Relaxed point defects in ZnAlAsS (R3m)

Each is one defect in a periodic cell, named by the atoms that it adds and removes. Nearby atoms may have rearranged, and its site needn't be the most stable one. Unless it was free, the lattice is the bulk crystal's, which may come from another functional.

Zn in place of one As atom (Al12As11S12Zn13, charge +1), loosely relaxed in r2SCAN+rVV10:
48
Lattice="-7.8394 2.263 -6.3362 -1.9598 -7.9206 -6.3362 -9.7992 1.1315 6.3362" pbc="T T T"
Al -9.98 -3.239 -9.401
As -11.902 -4.473 -8.773
Zn -8.005 -4.552 -8.647
Zn -15.637 -4.595 -6.503
Zn -11.837 -4.495 -6.36
Zn -9.854 -1.018 -6.332
Zn -8.058 -4.313 -6.132
S -6.019 -5.572 -5.686
S -15.664 -2.368 -5.66
S -13.726 -5.699 -5.559
S -11.761 -2.249 -5.562
S -9.884 -5.607 -5.522
S -7.881 -2.101 -5.502
S -9.841 1.233 -5.55
Al -5.559 1.216 -3.485
Al -6.008 -5.642 -3.362
Al -15.616 -2.649 -3.405
Al -13.627 -5.779 -3.264
Al -11.731 -2.266 -3.265
Al -3.945 -2.281 -3.3
Al -13.766 0.974 -3.313
Al -9.794 1.198 -3.265
Al -9.78 -5.596 -3.211
Al -7.783 -2.059 -3.189
As -7.879 -6.91 -2.553
As -5.907 -3.398 -2.485
As -15.723 -0.316 -2.523
As -3.852 -0.054 -2.453
As -7.688 0.303 -2.464
As -13.614 -3.525 -2.418
As -9.741 -3.302 -2.409
As -1.961 -3.256 -2.394
As -11.731 -0.009 -2.447
Zn -5.872 -3.432 -0.076
Zn -15.648 -0.09 -0.122
Zn -7.804 0.053 -0.051
Zn -11.757 -6.764 -0.005
Zn -13.688 -3.432 -0.005
Zn -9.799 -3.398 0.006
Zn -11.723 -0.027 -0.039
Zn -3.991 0.028 -0.049
S -15.637 2.195 0.615
S -13.689 -1.174 0.746
S -5.905 -1.181 0.728
S -9.746 -1.118 0.762
S -11.703 -4.557 0.939
Al -9.721 -1.178 3.067
As -9.709 1.083 3.926

Zn in place of one As atom (Al12As11S12Zn13, charge +3), relaxed in r2SCAN+rVV10:
48
Lattice="-7.8394 2.263 -6.3362 -1.9598 -7.9206 -6.3362 -9.7992 1.1315 6.3362" pbc="T T T"
Al -10.136 -3.193 -9.753
As -11.717 -4.603 -8.727
Zn -7.879 -4.533 -8.571
Zn -15.62 -4.544 -6.381
Zn -11.764 -4.498 -6.307
Zn -9.848 -1.151 -6.332
Zn -7.815 -4.519 -5.789
S -13.699 -5.661 -5.567
S -15.71 -2.282 -5.582
S -11.785 -2.266 -5.558
S -9.82 1.117 -5.584
S -9.793 -5.653 -5.543
S -5.843 -5.673 -5.548
S -7.83 -2.23 -5.55
Al -15.442 -2.129 -3.363
Al -5.87 0.738 -3.411
Al -13.693 -5.68 -3.292
Al -11.767 -2.258 -3.264
Al -13.716 1.117 -3.264
Al -9.853 1.097 -3.315
Al -5.853 -5.668 -3.216
Al -9.778 -5.647 -3.207
Al -3.91 -2.26 -3.239
Al -7.83 -2.24 -3.217
As -7.821 -6.815 -2.438
As -13.728 -3.443 -2.408
As -9.807 -3.369 -2.439
As -5.867 -3.391 -2.443
As -1.926 -3.37 -2.405
As -15.723 0.012 -2.409
As -11.779 -0.014 -2.431
As -3.881 0.012 -2.402
As -7.881 0.07 -2.394
Zn -5.88 -3.394 -0.043
Zn -13.713 -3.33 -0.013
Zn -9.785 -3.339 -0.045
Zn -15.622 -0.02 -0.014
Zn -11.731 0.016 -0.034
Zn -7.814 -0.013 0.024
Zn -3.959 -0.042 0.006
Zn -0.045 -0.031 -0.048
S -11.739 -4.544 0.734
S -15.678 2.29 0.741
S -5.896 -1.156 0.779
S -13.688 -1.113 0.799
S -9.788 -1.112 0.765
Al -9.802 -1.101 3.04
As -9.787 1.135 3.895

Zn in place of one As atom (Al12As11S12Zn13, charge -1), loosely relaxed in r2SCAN+rVV10:
48
Lattice="-7.8394 2.263 -6.3362 -1.9598 -7.9206 -6.3362 -9.7992 1.1315 6.3362" pbc="T T T"
Zn -9.784 -5.649 -12.623
Al -9.524 -3.194 -9.646
As -11.537 -4.468 -8.753
Zn -8.062 -4.676 -8.47
Zn -15.662 -4.595 -6.399
Zn -11.706 -4.532 -6.342
Zn -9.792 -1.13 -6.336
Zn -7.893 -4.551 -6.199
S -15.742 -2.298 -5.693
S -11.788 -2.254 -5.554
S -13.686 -5.668 -5.536
S -5.857 -5.696 -5.477
S -7.856 -2.218 -5.477
S -9.791 1.137 -5.501
S -9.842 -5.684 -5.396
Al -16.136 -2.515 -3.453
Al -11.879 -2.26 -3.255
Al -3.957 -2.29 -3.284
Al -13.772 1.031 -3.253
Al -5.576 1.247 -3.319
Al -13.665 -5.661 -3.217
Al -5.763 -5.717 -3.202
Al -7.835 -2.144 -3.201
Al -9.725 1.17 -3.205
Al -9.737 -5.623 -3.132
As -7.773 -6.876 -2.454
As -13.933 -3.361 -2.514
As -9.848 -3.298 -2.454
As -15.752 -0.195 -2.516
As -5.913 -3.417 -2.449
As -1.978 -3.274 -2.412
As -3.823 -0.082 -2.416
As -11.734 0.014 -2.43
As -7.679 0.149 -2.419
Zn -13.79 -3.414 -0.1
Zn -9.851 -3.342 -0.063
Zn -15.718 -0.062 -0.102
Zn -5.886 -3.396 -0.047
Zn -11.768 -0.004 -0.017
Zn -3.914 0.005 -0.004
Zn -7.816 0.05 -0.009
S -11.795 -4.468 0.73
S -15.645 2.192 0.722
S -13.737 -1.153 0.754
S -5.883 -1.161 0.783
S -9.793 -1.093 0.8
Al -9.776 -1.081 3.12
As -9.74 1.167 3.985

Zn in place of one As atom (Al12As11S12Zn13, charge -3), loosely relaxed in r2SCAN+rVV10:
48
Lattice="-7.8394 2.263 -6.3362 -1.9598 -7.9206 -6.3362 -9.7992 1.1315 6.3362" pbc="T T T"
Al -9.643 -3.607 -9.586
As -11.776 -4.528 -8.771
Zn -7.726 -4.459 -8.727
Zn -7.906 -4.564 -6.492
Zn -11.761 -4.55 -6.377
Zn -9.733 -1.148 -6.426
Zn -15.729 -4.516 -6.348
S -13.755 -5.658 -5.555
S -11.727 -2.264 -5.573
S -15.613 -2.227 -5.636
S -9.813 1.12 -5.553
S -9.889 -5.709 -5.479
S -5.832 -5.663 -5.506
S -7.819 -2.218 -5.504
Al -15.736 -2.298 -3.297
Al -11.706 -2.277 -3.269
Al -13.704 1.183 -3.268
Al -9.881 -5.704 -3.214
Al -13.793 -5.638 -3.236
Al -5.856 -5.643 -3.242
Al -7.814 -2.249 -3.24
Al -3.826 -2.209 -3.245
Al -9.798 1.13 -3.237
Al -5.985 1.374 -3.247
As -1.963 -3.512 -2.493
As -13.673 -3.35 -2.504
As -5.817 -3.36 -2.477
As -15.616 0.016 -2.503
As -11.762 -0.002 -2.456
As -4.022 0.055 -2.492
As -7.847 -6.743 -2.436
As -9.763 -3.423 -2.434
As -7.848 -0.014 -2.43
Zn -13.741 -3.392 -0.09
Zn -5.838 -3.37 -0.076
Zn -15.698 0 -0.09
Zn -3.893 0.06 -0.09
Zn -11.767 -6.782 -0.028
Zn -9.814 -3.446 -0.01
Zn -11.776 -0.007 -0.038
Zn -7.857 0.011 -0.034
S -11.812 -4.523 0.726
S -15.71 2.231 0.726
S -9.82 -1.162 0.779
S -13.723 -1.124 0.76
S -5.858 -1.106 0.766
Al -9.818 -1.209 3.099
As -9.887 1.079 3.899

Zn in place of one As atom (Al12As11S12Zn13, charge +2, atomic moments summing to 0.4 μB), relaxed in r2SCAN+rVV10:
48
Lattice="-7.8394 2.263 -6.3362 -1.9598 -7.9206 -6.3362 -9.7992 1.1315 6.3362" pbc="T T T"
Al -9.925 -3.208 -9.656
As -11.711 -4.55 -8.774
Zn -7.962 -4.586 -8.827
Zn -15.655 -4.56 -6.4
Zn -11.774 -4.507 -6.366
Zn -9.858 -1.125 -6.358
Zn -7.828 -4.519 -5.859
S -13.706 -5.666 -5.582
S -9.794 -5.659 -5.58
S -5.865 -5.68 -5.588
S -15.724 -2.284 -5.611
S -11.798 -2.269 -5.585
S -7.848 -2.235 -5.589
S -9.801 1.13 -5.571
Al -15.508 -2.172 -3.38
Al -13.692 -5.695 -3.296
Al -5.853 -5.68 -3.255
Al -11.783 -2.254 -3.291
Al -3.942 -2.274 -3.285
Al -7.842 -2.227 -3.255
Al -5.779 0.941 -3.317
Al -13.723 1.104 -3.29
Al -9.814 1.124 -3.292
Al -9.773 -5.643 -3.241
As -7.823 -6.825 -2.466
As -9.819 -3.362 -2.47
As -5.896 -3.406 -2.483
As -13.742 -3.441 -2.439
As -1.969 -3.304 -2.421
As -3.849 -0.05 -2.421
As -15.73 -0.005 -2.445
As -11.769 -0.006 -2.45
As -7.834 0.059 -2.443
Zn -5.891 -3.397 -0.082
Zn -9.817 -3.346 -0.067
Zn -13.705 -3.36 -0.034
Zn -3.94 -0.059 -0.023
Zn -15.642 0.001 -0.04
Zn -11.75 0.004 -0.046
Zn -7.824 -0.026 -0.037
S -11.747 -4.517 0.751
S -5.899 -1.163 0.754
S -13.716 -1.129 0.755
S -9.795 -1.11 0.756
S -15.673 2.273 0.752
Al -9.816 -1.091 3.041
As -9.769 1.148 3.892
Zn -9.814 1.132 6.299

Zn in place of one As atom (Al12As11S12Zn13, charge -2, atomic moments summing to 0.5 μB), relaxed in r2SCAN+rVV10:
48
Lattice="-7.8394 2.263 -6.3362 -1.9598 -7.9206 -6.3362 -9.7992 1.1315 6.3362" pbc="T T T"
Al -9.618 -3.352 -9.615
As -11.676 -4.48 -8.779
Zn -7.9 -4.556 -8.653
Zn -15.699 -4.559 -6.391
Zn -7.904 -4.556 -6.393
Zn -11.728 -4.53 -6.379
Zn -9.76 -1.127 -6.385
Zn -19.585 -4.523 -6.324
S -15.68 -2.263 -5.68
S -13.717 -5.657 -5.561
S -11.756 -2.248 -5.574
S -9.86 -5.692 -5.461
S -5.859 -5.678 -5.504
S -7.846 -2.222 -5.505
S -9.794 1.135 -5.529
Al -15.908 -2.403 -3.391
Al -11.795 -2.262 -3.272
Al -3.917 -2.26 -3.289
Al -13.736 1.099 -3.274
Al -5.748 1.273 -3.276
Al -13.719 -5.657 -3.243
Al -9.813 -5.664 -3.197
Al -5.832 -5.689 -3.234
Al -7.842 -2.2 -3.233
Al -9.746 1.162 -3.221
As -7.825 -6.818 -2.459
As -13.795 -3.359 -2.516
As -9.816 -3.366 -2.457
As -5.881 -3.394 -2.478
As -1.982 -3.357 -2.457
As -15.684 -0.09 -2.522
As -11.737 0.013 -2.453
As -3.898 -0.036 -2.453
As -7.756 0.055 -2.436
Zn -13.772 -3.412 -0.101
Zn -9.839 -3.396 -0.051
Zn -5.861 -3.383 -0.076
Zn -15.717 -0.033 -0.108
Zn -11.77 -0.001 -0.038
Zn -7.835 0.028 -0.035
Zn -3.895 0.035 -0.044
S -11.806 -4.495 0.722
S -13.733 -1.14 0.74
S -15.67 2.205 0.724
S -9.808 -1.129 0.778
S -5.865 -1.138 0.761
Al -9.797 -1.135 3.095
As -9.805 1.127 3.937

Al in place of one S atom (Al13As12S11Zn12, charge +1), loosely relaxed in r2SCAN+rVV10:
48
Lattice="-7.8394 2.263 -6.3362 -1.9598 -7.9206 -6.3362 -9.7992 1.1315 6.3362" pbc="T T T"
Al -9.896 -3.377 -9.574
As -11.784 -4.559 -8.67
As -8.001 -4.62 -8.624
Al -9.748 -5.638 -6.555
Zn -15.739 -4.503 -6.452
Zn -9.818 -1.087 -6.355
Zn -7.299 -4.222 -6.34
Zn -11.755 -4.357 -6.08
S -13.766 -5.595 -5.595
S -9.744 1.168 -5.563
S -5.754 -5.683 -5.503
S -15.754 -2.311 -5.493
S -7.804 -2.154 -5.511
S -11.814 -2.119 -5.536
Al -9.888 -5.686 -3.683
Al -13.767 -5.663 -3.301
Al -9.813 1.122 -3.256
Al -5.93 -5.689 -3.187
Al -15.715 -2.284 -3.177
Al -7.889 -2.302 -3.197
Al -3.945 -2.278 -3.242
Al -11.79 -2.232 -3.245
Al -5.914 1.038 -3.24
Al -13.715 1.097 -3.249
As -7.967 -6.776 -2.559
As -9.856 -3.498 -2.541
As -13.741 -3.413 -2.427
As -5.906 -3.413 -2.418
As -1.978 -3.395 -2.422
As -15.706 -0.011 -2.427
As -11.757 0.009 -2.391
As -7.879 -0.021 -2.358
As -3.932 -0.015 -2.422
Zn -11.718 -6.775 -0.134
Zn -9.804 -3.456 -0.099
Zn -13.617 -3.369 -0.021
Zn -5.966 -3.443 -0.014
Zn -11.704 0.037 0.005
Zn -3.894 -0.036 -0.021
Zn -15.612 0.066 -0.02
Zn -7.69 -0.1 0.216
S -9.771 -1.195 0.74
S -11.735 -4.565 0.794
S -5.783 -1.252 0.797
S -13.69 -1.117 0.79
S -15.693 2.29 0.793
Al -9.826 -1.168 3.034
As -9.804 1.13 3.751

Al in place of one S atom (Al13As12S11Zn12, charge +3), relaxed in r2SCAN+rVV10:
48
Lattice="-7.8394 2.263 -6.3362 -1.9598 -7.9206 -6.3362 -9.7992 1.1315 6.3362" pbc="T T T"
Al -9.782 -3.31 -9.632
As -11.698 -4.545 -8.766
As -7.874 -4.549 -8.742
Al -9.787 -5.65 -7.271
Zn -12.077 -4.342 -6.355
Zn -9.808 -1.116 -6.352
Zn -15.713 -4.521 -6.345
Zn -7.543 -4.361 -6.31
Zn -13.758 -1.156 -6.306
S -9.787 1.139 -5.56
S -13.764 -5.671 -5.545
S -5.821 -5.68 -5.504
S -15.71 -2.284 -5.519
S -11.77 -2.223 -5.526
S -7.833 -2.207 -5.506
Al -9.859 1.091 -3.294
Al -5.799 1.1 -3.296
Al -13.728 -5.643 -3.241
Al -5.913 -5.611 -3.217
Al -11.805 -2.26 -3.232
Al -7.815 -2.319 -3.218
Al -3.909 -2.258 -3.246
Al -15.638 -2.241 -3.227
Al -13.739 1.087 -3.236
Al -9.781 -5.652 -2.986
As -7.803 -6.83 -2.436
As -13.731 -3.406 -2.401
As -5.853 -3.381 -2.372
As -1.955 -3.368 -2.41
As -9.814 -3.349 -2.437
As -15.692 -0.008 -2.399
As -11.771 -0.007 -2.411
As -3.895 -0.01 -2.407
As -7.823 0.055 -2.428
Zn -13.675 -3.364 -0.003
Zn -9.804 -3.425 -0.008
Zn -7.845 -0.338 -0.009
Zn -15.633 0.017 0
Zn -11.78 -0.009 -0.017
Zn -3.912 -0.017 -0.012
S -11.753 -4.54 0.771
S -9.835 -1.16 0.791
S -5.855 -1.162 0.806
S -13.716 -1.132 0.803
S -15.694 2.269 0.77
Al -9.788 -1.149 3.094
As -9.813 1.122 3.868
Zn -9.8 1.137 6.3

Al in place of one S atom (Al13As12S11Zn12, charge -1), loosely relaxed in r2SCAN+rVV10:
48
Lattice="-7.8394 2.263 -6.3362 -1.9598 -7.9206 -6.3362 -9.7992 1.1315 6.3362" pbc="T T T"
Al -9.775 -3.429 -9.569
As -7.716 -4.459 -8.85
As -11.692 -4.551 -8.568
Zn -15.789 -4.49 -6.505
Al -9.773 -5.633 -6.374
Zn -7.706 -4.452 -6.357
Zn -9.765 -1.133 -6.336
Zn -11.825 -4.504 -5.819
S -15.648 -2.247 -5.657
S -13.907 -5.649 -5.565
S -5.761 -5.645 -5.523
S -11.784 -2.154 -5.541
S -7.765 -2.168 -5.528
S -9.779 1.143 -5.513
Al -10.03 -5.787 -3.806
Al -15.605 -2.223 -3.368
Al -13.787 -5.668 -3.268
Al -3.914 -2.263 -3.259
Al -11.716 -2.24 -3.251
Al -13.676 1.155 -3.255
Al -5.856 -5.691 -3.206
Al -7.853 -2.234 -3.212
Al -9.763 1.147 -3.193
Al -5.897 1.164 -3.232
As -7.962 -6.717 -2.607
As -9.796 -3.538 -2.601
As -13.687 -3.386 -2.473
As -5.869 -3.393 -2.471
As -15.651 0.02 -2.473
As -1.981 -3.426 -2.41
As -11.731 0.015 -2.407
As -3.955 -0.007 -2.411
As -7.824 0.058 -2.236
Zn -9.819 -3.506 -0.162
Zn -13.669 -3.387 -0.053
Zn -5.852 -3.374 -0.082
Zn -15.645 0.045 -0.053
Zn -11.748 0.009 -0.008
Zn -3.902 0.031 -0.002
Zn -7.86 -0.055 0.509
S -11.758 -4.569 0.779
S -9.887 -1.293 0.77
S -5.803 -1.202 0.791
S -13.708 -1.127 0.773
S -15.716 2.286 0.78
Al -9.839 -1.189 3.067
As -9.851 1.098 3.832
Zn -9.816 1.124 6.258

Al in place of one S atom (Al13As12S11Zn12, charge -3), relaxed in r2SCAN+rVV10:
48
Lattice="-7.8394 2.263 -6.3362 -1.9598 -7.9206 -6.3362 -9.7992 1.1315 6.3362" pbc="T T T"
Al -9.806 -3.429 -9.582
As -11.814 -4.502 -8.821
As -7.777 -4.491 -8.847
Zn -7.849 -4.531 -6.372
Zn -9.813 -1.159 -6.369
Zn -11.747 -4.627 -6.339
Zn -15.659 -4.531 -6.337
Zn -7.922 2.22 -6.292
S -5.773 -5.646 -5.654
Al -9.766 -5.632 -5.618
S -15.622 -2.232 -5.618
S -11.773 -2.246 -5.595
S -7.78 -2.176 -5.647
S -13.812 -5.697 -5.52
S -9.862 1.095 -5.523
Al -5.897 -5.668 -3.362
Al -7.855 -2.268 -3.355
Al -11.709 -2.282 -3.307
Al -3.932 -2.271 -3.285
Al -15.649 -2.247 -3.333
Al -13.707 1.179 -3.303
Al -13.7 -5.687 -3.243
Al -9.807 -5.666 -3.231
Al -9.8 1.126 -3.217
Al -5.913 1.14 -3.244
As -13.689 -3.39 -2.488
As -5.892 -3.404 -2.5
As -7.843 -0.059 -2.469
As -15.658 0.02 -2.482
As -7.806 -6.783 -2.381
As -9.774 -3.372 -2.382
As -1.971 -3.404 -2.448
As -11.778 -0.014 -2.442
As -3.933 -0.007 -2.448
Zn -13.646 -3.411 -0.069
Zn -5.802 -3.352 -0.067
Zn -15.665 0.071 -0.062
Zn -9.789 -3.373 -0.003
Zn -11.758 0.002 -0.032
Zn -3.95 0.001 -0.031
Zn -7.918 0.06 0.024
S -5.868 -1.157 0.745
S -13.733 -1.139 0.748
S -11.73 -4.553 0.783
S -9.883 -1.192 0.818
S -15.692 2.301 0.784
Al -9.812 -1.103 3.095
As -9.816 1.121 4.006

Al in place of one S atom (Al13As12S11Zn12, charge -2, atomic moments summing to 0.4 μB), relaxed in r2SCAN+rVV10:
48
Lattice="-7.8394 2.263 -6.3362 -1.9598 -7.9206 -6.3362 -9.7992 1.1315 6.3362" pbc="T T T"
Al -9.811 -3.438 -9.566
As -7.774 -4.489 -8.83
As -11.794 -4.519 -8.725
Zn -15.699 -4.513 -6.403
Zn -9.795 -1.136 -6.365
Zn -7.74 -4.468 -6.349
Zn -7.884 2.23 -6.318
Zn -11.783 -4.528 -6.188
Al -9.709 -5.602 -5.784
S -5.744 -5.646 -5.612
S -15.643 -2.24 -5.629
S -11.785 -2.186 -5.582
S -7.764 -2.152 -5.612
S -13.832 -5.671 -5.55
S -9.825 1.118 -5.516
Al -13.749 -5.675 -3.264
Al -9.906 -5.722 -3.316
Al -5.875 -5.68 -3.32
Al -11.732 -2.261 -3.297
Al -7.854 -2.251 -3.32
Al -3.933 -2.271 -3.282
Al -15.653 -2.249 -3.337
Al -13.703 1.152 -3.299
Al -9.793 1.133 -3.201
Al -5.923 1.142 -3.228
As -7.863 -6.771 -2.472
As -13.697 -3.39 -2.486
As -9.794 -3.427 -2.473
As -5.895 -3.406 -2.504
As -15.662 0.014 -2.482
As -1.983 -3.417 -2.441
As -11.769 -0.006 -2.431
As -7.85 -0.038 -2.388
As -3.95 -0.009 -2.441
Zn -13.636 -3.402 -0.068
Zn -9.8 -3.419 -0.067
Zn -5.843 -3.372 -0.092
Zn -15.643 0.071 -0.063
Zn -11.752 0.005 -0.027
Zn -3.923 0.007 -0.028
Zn -7.858 -0.013 0.15
S -11.731 -4.561 0.785
S -9.868 -1.221 0.785
S -5.828 -1.191 0.752
S -13.716 -1.135 0.75
S -15.689 2.297 0.788
Al -9.827 -1.151 3.072
As -9.868 1.09 3.956

Al in place of one As atom (Al13As11S12Zn12, charge -2), relaxed in r2SCAN+rVV10:
48
Lattice="-7.8394 2.263 -6.3362 -1.9598 -7.9206 -6.3362 -9.7992 1.1315 6.3362" pbc="T T T"
Al -9.76 -3.485 -9.6
As -11.784 -4.53 -8.736
Al -7.791 -4.507 -8.676
Zn -9.755 -1.136 -6.386
Zn -1.963 -7.917 -6.338
Zn -15.708 -4.521 -6.341
Zn -11.743 -4.538 -6.338
Zn -7.864 -4.538 -6.345
S -15.624 -2.233 -5.618
S -13.741 -5.655 -5.539
S -9.855 -5.694 -5.458
S -5.834 -5.666 -5.479
S -11.728 -2.26 -5.547
S -7.831 -2.222 -5.479
S -9.807 1.127 -5.528
Al -15.685 -2.27 -3.297
Al -5.932 1.2 -3.266
Al -9.866 -5.697 -3.189
Al -5.869 -5.655 -3.209
Al -13.763 -5.648 -3.227
Al -11.716 -2.27 -3.245
Al -7.83 -2.263 -3.209
Al -3.867 -2.236 -3.246
Al -9.795 1.133 -3.217
Al -13.701 1.168 -3.248
As -13.675 -3.367 -2.475
As -1.973 -3.444 -2.454
As -15.629 0.019 -2.473
As -7.85 -6.762 -2.419
As -9.779 -3.42 -2.415
As -5.836 -3.373 -2.443
As -11.757 -0.001 -2.432
As -7.854 -0.026 -2.407
As -3.963 0.008 -2.45
Zn -13.74 -3.392 -0.068
Zn -15.691 -0.023 -0.064
Zn -9.804 -3.419 -0.001
Zn -5.836 -3.373 -0.042
Zn -11.765 -0.001 -0.02
Zn -7.846 0.02 -0.01
Zn -3.901 0.045 -0.043
S -11.801 -4.516 0.738
S -15.695 2.217 0.736
S -13.717 -1.132 0.775
S -9.812 -1.147 0.8
S -5.863 -1.111 0.786
Al -9.81 -1.181 3.111
As -9.863 1.091 3.928

Al in place of one Zn atom (Al13As12S12Zn11, charge +1), relaxed in r2SCAN+rVV10:
48
Lattice="-7.8394 2.263 -6.3362 -1.9598 -7.9206 -6.3362 -9.7992 1.1315 6.3362" pbc="T T T"
Al -9.803 -3.418 -9.548
As -11.765 -4.525 -8.748
As -7.835 -4.525 -8.739
Zn -15.638 -4.489 -6.354
Zn -3.966 -4.511 -6.364
Zn -9.78 -1.175 -6.37
Zn -5.896 -1.173 -6.363
Zn -11.763 -4.517 -6.338
Zn -7.858 -4.534 -6.327
Al -7.843 2.258 -6.322
S -9.75 1.164 -5.559
S -13.724 -5.662 -5.526
S -9.82 -5.666 -5.526
S -5.888 -5.649 -5.527
S -15.671 -2.257 -5.527
S -11.75 -2.252 -5.546
S -7.842 -2.271 -5.526
Al -9.785 -5.65 -3.229
Al -5.887 -5.658 -3.226
Al -13.742 -5.645 -3.231
Al -15.68 -2.264 -3.228
Al -11.755 -2.257 -3.247
Al -7.843 -2.269 -3.225
Al -3.933 -2.271 -3.248
Al -13.712 1.132 -3.246
Al -9.788 1.136 -3.212
Al -5.902 1.138 -3.213
As -7.841 -6.796 -2.415
As -13.711 -3.388 -2.425
As -9.806 -3.393 -2.417
As -5.881 -3.396 -2.419
As -1.968 -3.401 -2.438
As -15.669 0.003 -2.425
As -11.753 0.004 -2.435
As -7.841 -0.007 -2.408
As -3.93 -0.003 -2.44
Zn -9.757 -3.384 -0.018
Zn -5.87 -3.383 -0.013
Zn -11.757 0.003 -0.025
Zn -7.838 -0.001 0.002
Zn -3.951 0.046 -0.035
S -11.757 -4.593 0.779
S -13.723 -1.132 0.787
S -9.809 -1.131 0.808
S -5.866 -1.126 0.791
S -15.737 2.292 0.78
Al -9.8 -1.16 3.103
As -9.804 1.127 3.935

S in place of one As atom (Al25As24S26Zn25, charge +1), relaxed in r2SCAN+rVV10:
100
Lattice="-9.7992 -5.6576 6.3362 0 11.3152 6.3362 -9.7992 5.6576 -6.3362" pbc="T T T"
Zn -9.806 5.653 -6.265
Al -11.752 4.53 -3.235
Al -7.847 4.53 -3.239
Al -9.799 7.912 -3.24
As -13.72 3.396 -2.428
As -9.799 3.391 -2.426
As -5.884 3.396 -2.425
As -11.762 6.792 -2.426
As -7.839 6.79 -2.424
As -9.802 10.18 -2.427
Zn -15.659 0.004 0.007
Zn -3.941 0.011 0.007
Zn -17.625 3.41 0.006
Zn -13.699 3.405 -0.011
Zn -9.8 3.398 -0.012
Zn -5.9 3.406 -0.008
Zn -1.976 3.407 0.005
Zn -11.757 6.787 -0.012
Zn -7.843 6.787 -0.009
Zn -9.8 10.159 -0.009
Zn -11.759 13.552 0.009
Zn -7.837 13.557 0.005
S -15.669 2.268 0.792
S -11.753 2.261 0.796
S -7.847 2.262 0.795
S -3.933 2.271 0.8
S -13.718 5.661 0.795
S -9.801 5.657 0.798
S -5.882 5.662 0.795
S -11.764 9.046 0.795
S -7.835 9.047 0.795
S -9.798 12.428 0.8
Al -13.716 -1.146 3.099
Al -9.798 -1.114 3.093
Al -5.887 -1.147 3.097
Al -15.678 2.265 3.096
Al -11.76 2.262 3.094
Al -7.841 2.263 3.093
Al -3.925 2.267 3.101
Al -17.65 5.667 3.099
Al -13.722 5.659 3.093
Al -9.799 5.659 3.096
Al -5.879 5.66 3.093
Al -1.951 5.668 3.099
Al -15.666 9.046 3.092
Al -3.938 9.041 3.098
Al -11.762 9.051 3.093
Al -7.838 9.052 3.093
Al -13.738 12.449 3.1
Al -9.799 12.44 3.101
Al -5.865 12.45 3.1
As -11.734 -2.279 3.928
As -7.865 -2.282 3.929
As -13.716 1.123 3.908
As -9.801 1.141 3.925
As -5.888 1.121 3.905
As -15.685 4.536 3.909
As -11.763 4.526 3.904
As -7.837 4.527 3.907
As -3.917 4.538 3.909
As -13.715 7.917 3.924
As -9.8 7.925 3.907
As -5.891 7.916 3.929
As -17.643 7.952 3.928
As -1.958 7.951 3.931
As -15.713 11.305 3.929
As -11.774 11.314 3.904
As -7.828 11.313 3.909
As -3.89 11.302 3.93
Zn -13.724 1.13 6.313
Zn -9.801 1.142 6.335
Zn -5.875 1.129 6.31
Zn -15.682 4.524 6.315
Zn -11.78 4.517 6.305
Zn -7.819 4.519 6.308
Zn -3.917 4.523 6.314
Zn -13.713 7.915 6.333
Zn -9.799 7.943 6.308
Zn -5.883 7.918 6.339
Zn -11.759 11.321 6.309
Zn -7.841 11.32 6.313
S -9.801 -3.407 7.108
S -11.76 0.01 7.136
S -7.841 0.014 7.137
S -13.726 3.39 7.138
S -5.873 3.388 7.133
S -15.67 6.783 7.138
S -3.928 6.781 7.139
S -17.649 10.186 7.109
S -13.708 10.174 7.136
S -9.802 10.193 7.133
S -5.889 10.179 7.136
S -1.96 10.182 7.114
S -9.801 3.432 7.164
S -11.729 6.77 7.163
S -7.868 6.772 7.158
Al -9.799 3.399 9.444
Al -11.754 6.789 9.443
Al -7.849 6.786 9.439
S -9.801 5.658 10.232
